Relaxed structures from a DFT study of W(CO)6 adsorbed on Si(100)-(2×1), with one NH2 and one H on each dimer, and every NH2 on the same side of the row

They can include metastable forms and reference structures, such as a clean host or a free molecule. Learned potentials proposed many of the starting structures, and made any amorphous part.

A slab (C6H28N4O6Si56W), relaxed in r2SCAN+rVV10 with the first 32 atoms held:
101
Lattice="10.8715 0 0 0 10.8715 0 0 0 32" pbc="T T F"
H 0.806 0.806 5.006
H 6.239 0.804 5
H 1.912 1.912 5.006
H 7.35 1.914 5
H 3.524 3.524 5.006
H 8.957 3.522 5
H 4.63 4.63 5.006
H 10.068 4.632 5
H 0.804 6.239 5
H 6.242 6.242 5.006
H 7.348 7.348 5.006
H 1.914 7.35 5
H 3.522 8.957 5
H 8.959 8.959 5.006
H 4.632 10.068 5
H 10.066 10.066 5.006
Si 0 0 5.928
Si 5.436 0 5.928
Si 2.718 2.718 5.928
Si 8.154 2.718 5.928
Si 0 5.436 5.928
Si 5.436 5.436 5.928
Si 2.718 8.154 5.928
Si 8.154 8.154 5.928
Si 4.077 1.359 7.287
Si 9.513 1.359 7.287
Si 1.359 4.077 7.287
Si 6.795 4.077 7.287
Si 4.077 6.795 7.287
Si 9.513 6.795 7.287
Si 1.359 9.513 7.287
Si 6.795 9.513 7.287
Si 8.131 0.023 8.643
Si 5.457 2.7 8.645
Si 10.85 2.741 8.64
Si 8.17 5.415 8.644
Si 2.697 5.461 8.646
Si 0.029 8.132 8.644
Si 5.411 8.175 8.644
Si 2.74 10.843 8.643
Si 1.356 1.355 9.913
Si 4.081 4.086 9.927
Si 6.782 6.789 9.926
Si 9.517 9.514 9.916
Si 6.79 1.356 10.077
Si 9.515 4.08 10.073
Si 1.373 6.806 10.088
Si 4.066 9.499 10.084
Si 0.001 0.003 11.242
Si 2.727 2.704 11.223
Si 8.162 8.143 11.222
Si 5.422 5.448 11.271
Si 8.162 2.712 11.464
Si 0.011 5.439 11.465
Si 2.732 8.145 11.521
Si 5.431 10.854 11.466
Si 9.59 1.3 12.728
Si 4.008 1.417 12.715
Si 1.442 4.001 12.692
Si 6.737 4.136 12.709
Si 9.457 6.867 12.715
Si 6.881 9.437 12.695
Si 1.282 9.595 12.738
Si 4.16 6.723 12.815
Si 2.195 0.535 13.942
Si 4.946 3.208 13.91
Si 7.677 5.918 13.922
Si 10.334 8.685 13.926
Si 0.506 2.255 13.961
Si 3.206 4.886 13.978
Si 6.018 7.659 13.983
Si 8.635 10.399 13.95
H 5.315 2.831 15.315
H 8.05 5.543 15.325
O 2.808 8.265 15.292
H 10.683 8.319 15.334
H 2.567 0.202 15.355
N 8.263 -0.001 15.58
N 0.223 2.798 15.6
N 2.628 5.144 15.607
H 7.883 0.925 15.721
H 10.465 3.587 15.703
N 5.911 8.177 15.651
H 1.978 4.42 15.908
H 5.276 8.938 15.853
H 7.738 10.197 16.126
H 10.827 2.082 16.266
H 3.348 5.237 16.313
H 5.811 7.461 16.358
C 2.425 8.193 16.366
O 10.382 6.062 17.311
O 0.033 10.765 17.629
C 0.283 6.827 17.659
C 0.607 9.804 17.858
W 1.734 8.141 18.287
C 2.937 6.545 18.69
O 3.633 5.658 18.891
C 3.25 9.379 18.872
O 4.116 10.058 19.183
C 0.971 8.106 20.189
O 0.536 8.089 21.246

A slab (C6H28N4O6Si56W), relaxed in r2SCAN+rVV10 with the first 32 atoms held:
101
Lattice="10.8715 0 0 0 10.8715 0 0 0 32" pbc="T T F"
H 0.806 0.806 5.006
H 6.239 0.804 5
H 1.912 1.912 5.006
H 7.35 1.914 5
H 3.524 3.524 5.006
H 8.957 3.522 5
H 4.63 4.63 5.006
H 10.068 4.632 5
H 0.804 6.239 5
H 6.242 6.242 5.006
H 7.348 7.348 5.006
H 1.914 7.35 5
H 3.522 8.957 5
H 8.959 8.959 5.006
H 4.632 10.068 5
H 10.066 10.066 5.006
Si 0 0 5.928
Si 5.436 0 5.928
Si 2.718 2.718 5.928
Si 8.154 2.718 5.928
Si 0 5.436 5.928
Si 5.436 5.436 5.928
Si 2.718 8.154 5.928
Si 8.154 8.154 5.928
Si 4.077 1.359 7.287
Si 9.513 1.359 7.287
Si 1.359 4.077 7.287
Si 6.795 4.077 7.287
Si 4.077 6.795 7.287
Si 9.513 6.795 7.287
Si 1.359 9.513 7.287
Si 6.795 9.513 7.287
Si 8.133 0.025 8.646
Si 5.464 2.697 8.644
Si 10.847 2.739 8.645
Si 8.176 5.408 8.643
Si 2.695 5.458 8.642
Si 0.022 8.135 8.645
Si 5.414 8.177 8.64
Si 2.735 10.851 8.645
Si 1.348 1.355 9.927
Si 4.08 4.079 9.916
Si 6.792 6.791 9.913
Si 9.518 9.522 9.926
Si 6.809 1.371 10.087
Si 9.503 4.063 10.084
Si 1.355 6.791 10.078
Si 4.079 9.516 10.074
Si 2.726 2.71 11.225
Si 5.435 5.439 11.239
Si 8.163 8.141 11.222
Si 10.86 0.01 11.27
Si 5.447 0.005 11.465
Si 8.168 2.708 11.519
Si 10.868 5.417 11.468
Si 2.727 8.147 11.466
Si 4.021 1.433 12.716
Si 1.446 4.003 12.703
Si 6.715 4.16 12.735
Si 4.155 6.735 12.728
Si 9.444 6.853 12.714
Si 6.879 9.439 12.692
Si 1.302 9.571 12.711
Si 9.597 1.284 12.81
Si 2.242 0.482 13.925
Si 4.902 3.247 13.931
Si 7.63 5.972 13.938
Si 10.382 8.643 13.911
Si 0.58 2.222 13.986
Si 3.206 4.963 13.956
Si 5.941 7.693 13.959
Si 8.643 10.322 13.98
O 8.212 2.8 15.144
H 2.62 0.109 15.327
H 5.252 2.878 15.339
H 8.006 5.634 15.349
H 10.751 8.263 15.315
N 2.852 5.438 15.591
N 5.654 8.241 15.596
N 8.068 10.58 15.611
N 0.465 2.74 15.652
H 2.443 6.353 15.727
H 5.019 9.026 15.691
H 10.744 3.534 15.853
H 7.401 9.868 15.904
H 2.355 4.757 16.152
C 7.938 2.812 16.253
H 5.385 7.526 16.263
H 8.788 10.649 16.319
H 0.341 2.033 16.365
O 5.126 0.808 17.644
O 5.628 5.44 17.612
C 6.262 4.516 17.835
C 5.947 1.569 17.866
W 7.469 2.903 18.235
C 9.034 4.184 18.517
C 8.729 1.34 18.584
O 9.929 4.886 18.641
O 9.458 0.469 18.74
C 6.967 3.003 20.222
O 6.689 3.061 21.329

A slab (C6H28N4O6Si56W), relaxed in r2SCAN+rVV10 with the first 32 atoms held:
101
Lattice="10.8715 0 0 0 10.8715 0 0 0 32" pbc="T T F"
H 0.806 0.806 5.006
H 6.239 0.804 5
H 1.912 1.912 5.006
H 7.35 1.914 5
H 3.524 3.524 5.006
H 8.957 3.522 5
H 4.63 4.63 5.006
H 10.068 4.632 5
H 0.804 6.239 5
H 6.242 6.242 5.006
H 7.348 7.348 5.006
H 1.914 7.35 5
H 3.522 8.957 5
H 8.959 8.959 5.006
H 4.632 10.068 5
H 10.066 10.066 5.006
Si 0 0 5.928
Si 5.436 0 5.928
Si 2.718 2.718 5.928
Si 8.154 2.718 5.928
Si 0 5.436 5.928
Si 5.436 5.436 5.928
Si 2.718 8.154 5.928
Si 8.154 8.154 5.928
Si 4.077 1.359 7.287
Si 9.513 1.359 7.287
Si 1.359 4.077 7.287
Si 6.795 4.077 7.287
Si 4.077 6.795 7.287
Si 9.513 6.795 7.287
Si 1.359 9.513 7.287
Si 6.795 9.513 7.287
Si 8.128 0.024 8.644
Si 5.457 2.693 8.643
Si 10.851 2.741 8.644
Si 8.176 5.416 8.643
Si 2.695 5.458 8.643
Si 0.019 8.133 8.643
Si 5.413 8.18 8.644
Si 2.742 10.851 8.644
Si 1.364 1.362 9.922
Si 4.075 4.072 9.919
Si 6.798 6.802 9.919
Si 9.507 9.513 9.921
Si 6.788 1.353 10.085
Si 9.511 4.077 10.078
Si 1.359 6.796 10.077
Si 4.08 9.52 10.084
Si 5.442 5.431 11.224
Si 0.004 10.869 11.229
Si 2.724 2.716 11.25
Si 8.149 8.16 11.25
Si 8.155 2.708 11.472
Si 0.006 5.431 11.474
Si 2.725 8.152 11.471
Si 5.44 10.866 11.501
Si 9.604 1.296 12.714
Si 1.444 4.019 12.732
Si 6.727 4.144 12.713
Si 4.173 6.733 12.705
Si 9.447 6.862 12.716
Si 1.292 9.583 12.715
Si 4.004 1.428 12.75
Si 6.881 9.449 12.765
Si 2.186 0.512 13.94
Si 4.921 3.249 13.932
Si 7.654 5.932 13.925
Si 10.375 8.651 13.93
Si 0.507 2.244 13.966
Si 3.236 4.976 13.958
Si 5.958 7.642 13.974
Si 8.702 10.388 13.967
H 2.512 0.129 15.348
H 5.308 2.926 15.345
H 8.031 5.562 15.324
H 10.757 8.277 15.33
N 8.461 0.033 15.621
N 0.185 2.716 15.612
N 2.956 5.499 15.597
N 5.621 8.025 15.642
H 7.947 0.898 15.725
H 10.541 3.579 15.738
H 2.453 6.37 15.707
H 5.072 8.861 15.792
O 5.128 0.165 16.063
H 10.631 2 16.19
H 2.571 4.813 16.235
H 5.204 7.264 16.166
H 8.068 10.209 16.243
C 5.428 0.7 17.029
O 8.082 3.4 17.113
C 7.311 2.79 17.697
O 3.632 3.77 18.28
C 4.48 3.021 18.439
W 5.974 1.651 18.749
C 7.447 0.26 19.056
O 8.265 10.352 19.22
C 4.665 0.485 19.81
O 3.938 10.704 20.402
C 6.509 2.624 20.475
O 6.804 3.167 21.436

A slab (C6H28N4O6Si56W), relaxed in r2SCAN+rVV10 with the first 32 atoms held:
101
Lattice="10.8715 0 0 0 10.8715 0 0 0 32" pbc="T T F"
H 0.806 0.806 5.006
H 6.239 0.804 5
H 1.912 1.912 5.006
H 7.35 1.914 5
H 3.524 3.524 5.006
H 8.957 3.522 5
H 4.63 4.63 5.006
H 10.068 4.632 5
H 0.804 6.239 5
H 6.242 6.242 5.006
H 7.348 7.348 5.006
H 1.914 7.35 5
H 3.522 8.957 5
H 8.959 8.959 5.006
H 4.632 10.068 5
H 10.066 10.066 5.006
Si 0 0 5.928
Si 5.436 0 5.928
Si 2.718 2.718 5.928
Si 8.154 2.718 5.928
Si 0 5.436 5.928
Si 5.436 5.436 5.928
Si 2.718 8.154 5.928
Si 8.154 8.154 5.928
Si 4.077 1.359 7.287
Si 9.513 1.359 7.287
Si 1.359 4.077 7.287
Si 6.795 4.077 7.287
Si 4.077 6.795 7.287
Si 9.513 6.795 7.287
Si 1.359 9.513 7.287
Si 6.795 9.513 7.287
Si 8.13 0.024 8.643
Si 5.46 2.694 8.643
Si 10.849 2.74 8.645
Si 8.178 5.411 8.643
Si 2.695 5.459 8.641
Si 0.019 8.135 8.645
Si 5.413 8.178 8.643
Si 2.737 10.852 8.646
Si 1.355 1.359 9.928
Si 4.079 4.077 9.915
Si 6.797 6.795 9.915
Si 9.509 9.517 9.925
Si 6.798 1.36 10.083
Si 9.51 4.071 10.084
Si 1.357 6.795 10.076
Si 4.078 9.517 10.081
Si 2.728 2.716 11.236
Si 5.445 5.43 11.229
Si 8.156 8.147 11.239
Si 10.861 0.005 11.251
Si 8.163 2.703 11.489
Si 0.006 5.428 11.473
Si 2.721 8.152 11.472
Si 5.443 10.869 11.482
Si 4.015 1.432 12.729
Si 1.45 4.014 12.72
Si 6.73 4.146 12.718
Si 4.16 6.723 12.708
Si 9.445 6.855 12.719
Si 6.867 9.43 12.729
Si 1.288 9.58 12.718
Si 9.585 1.28 12.765
Si 2.205 0.511 13.916
Si 4.929 3.237 13.935
Si 7.64 5.948 13.926
Si 10.373 8.646 13.934
Si 0.521 2.244 13.964
Si 3.238 4.958 13.963
Si 5.917 7.66 13.966
Si 8.647 10.334 13.985
H 2.578 0.119 15.306
H 5.309 2.891 15.34
H 8.019 5.567 15.326
H 10.755 8.257 15.332
N 5.378 8.143 15.548
N 0.253 2.797 15.602
N 2.97 5.49 15.6
N 8.13 10.552 15.635
H 10.697 3.712 15.685
H 2.468 6.36 15.721
H 7.337 0.288 15.797
H 4.933 7.412 16.093
H 6.068 8.632 16.107
H 10.654 2.16 16.23
H 2.615 4.807 16.258
H 8.843 10.721 16.331
O 5.079 0.412 16.553
O 0.288 10.799 17.04
C 4.267 0.193 17.326
C 1.263 10.771 17.641
O 3.117 7.577 18.221
C 3.057 8.695 18.453
W 2.92 10.703 18.833
C 2.756 1.859 19.09
O 2.659 2.991 19.2
C 4.504 10.611 20.129
C 1.686 10.359 20.428
O 5.377 10.556 20.865
O 1.012 10.17 21.331

A slab (C6H28N4O6Si56W), relaxed in r2SCAN+rVV10 with the first 32 atoms held:
101
Lattice="10.8715 0 0 0 10.8715 0 0 0 32" pbc="T T F"
H 0.806 0.806 5.006
H 6.239 0.804 5
H 1.912 1.912 5.006
H 7.35 1.914 5
H 3.524 3.524 5.006
H 8.957 3.522 5
H 4.63 4.63 5.006
H 10.068 4.632 5
H 0.804 6.239 5
H 6.242 6.242 5.006
H 7.348 7.348 5.006
H 1.914 7.35 5
H 3.522 8.957 5
H 8.959 8.959 5.006
H 4.632 10.068 5
H 10.066 10.066 5.006
Si 0 0 5.928
Si 5.436 0 5.928
Si 2.718 2.718 5.928
Si 8.154 2.718 5.928
Si 0 5.436 5.928
Si 5.436 5.436 5.928
Si 2.718 8.154 5.928
Si 8.154 8.154 5.928
Si 4.077 1.359 7.287
Si 9.513 1.359 7.287
Si 1.359 4.077 7.287
Si 6.795 4.077 7.287
Si 4.077 6.795 7.287
Si 9.513 6.795 7.287
Si 1.359 9.513 7.287
Si 6.795 9.513 7.287
Si 8.135 0.011 8.643
Si 5.452 2.707 8.643
Si 10.85 2.74 8.643
Si 8.175 5.415 8.646
Si 2.707 5.454 8.643
Si 0.012 8.138 8.643
Si 5.411 8.179 8.645
Si 2.743 10.847 8.643
Si 1.362 1.357 9.915
Si 4.09 4.091 9.948
Si 6.792 6.798 9.923
Si 9.499 9.5 9.948
Si 6.788 1.354 10.052
Si 9.513 4.077 10.08
Si 1.365 6.802 10.052
Si 4.078 9.512 10.087
Si 2.723 2.712 11.238
Si 0.006 10.867 11.238
Si 5.458 5.46 11.278
Si 8.13 8.132 11.278
Si 5.446 0.01 11.469
Si 8.148 2.692 11.451
Si 0.027 5.442 11.45
Si 2.708 8.144 11.47
Si 9.592 1.293 12.712
Si 4.003 1.422 12.725
Si 1.425 3.998 12.712
Si 6.73 4.112 12.714
Si 4.102 6.699 12.74
Si 9.478 6.86 12.714
Si 6.891 9.488 12.739
Si 1.297 9.587 12.724
Si 2.187 0.531 13.924
Si 4.93 3.21 13.944
Si 10.38 8.66 13.944
Si 0.481 2.237 13.96
Si 3.192 4.887 13.991
Si 8.168 5.422 14.044
Si 5.48 8.111 14.008
Si 8.703 10.397 13.991
H 9.114 4.476 14.698
N 4.45 9.141 14.896
O 6.361 7.23 15.192
H 5.296 2.83 15.344
H 10.76 8.293 15.344
H 4.793 9.975 15.349
H 2.498 0.22 15.352
H 3.617 8.798 15.351
C 7.265 6.325 15.469
N 8.476 0.056 15.617
N 0.001 2.715 15.553
N 2.662 5.114 15.617
H 8.006 0.931 15.795
H 1.785 5.582 15.794
H 10.384 2.023 16.108
H 0.692 3.203 16.11
H 3.321 5.318 16.354
H 8.275 10.267 16.354
O 7.685 2.724 16.982
O 10.864 5.891 16.984
C 7.699 3.86 17.152
C 9.727 5.88 17.153
W 7.724 5.863 17.524
C 5.72 5.888 17.88
C 7.715 7.867 17.882
O 4.587 5.935 18.06
O 7.678 9 18.064
C 8.107 5.475 19.497
O 8.303 5.275 20.609
